Relaxed structures: Hf3Bi2Sb

In Hf3Bi2Sb, every Hf atom was replaced by Ti or Zr. Each began in the structure of Hf3Bi2Sb, and the atoms and the lattice relaxed within its symmetry.

Hf3Bi2Sb (Cmcm), relaxed in PBEsol:
{"group": "Cmcm", "cell": {"a": 3.715, "b": 10.586, "c": 14.233}, "sites": [["Bi", "8f", 0, 0.1418, 0.55], ["Hf", "4c", 0, 0.1036, 0.75], ["Hf", "8f", 0, 0.4263, 0.6136], ["Sb", "4c", 0, 0.1818, 0.25]]}

Ti3Bi2Sb (Cmcm), relaxed in PBEsol:
{"group": "Cmcm", "cell": {"a": 3.598, "b": 10.215, "c": 13.625}, "sites": [["Bi", "8f", 0, 0.1395, 0.5511], ["Sb", "4c", 0, 0.1816, 0.25], ["Ti", "4c", 0, 0.102, 0.75], ["Ti", "8f", 0, 0.4269, 0.6152]]}

Zr3Bi2Sb (Cmcm), relaxed in PBEsol:
{"group": "Cmcm", "cell": {"a": 3.768, "b": 10.618, "c": 14.344}, "sites": [["Bi", "8f", 0, 0.142, 0.5497], ["Sb", "4c", 0, 0.1734, 0.25], ["Zr", "4c", 0, 0.1137, 0.75], ["Zr", "8f", 0, 0.4269, 0.6127]]}

Ti3Bi2Sb (Cmcm), held on the lattice of Hf3Bi2Sb, relaxed in r2SCAN:
{"group": "Cmcm", "cell": {"a": 3.786, "b": 10.661, "c": 14.279}, "sites": [["Bi", "8f", 0, 0.1376, 0.5523], ["Sb", "4c", 0, 0.1682, 0.25], ["Ti", "4c", 0, 0.1144, 0.75], ["Ti", "8f", 0, 0.4282, 0.613]]}

Ti3Bi2Sb (Cmcm), held on the lattice of Hf3Bi2Sb, relaxed in PBEsol:
{"group": "Cmcm", "cell": {"a": 3.715, "b": 10.586, "c": 14.232}, "sites": [["Bi", "8f", 0, 0.1379, 0.5522], ["Sb", "4c", 0, 0.1744, 0.25], ["Ti", "4c", 0, 0.1072, 0.75], ["Ti", "8f", 0, 0.4269, 0.6145]]}
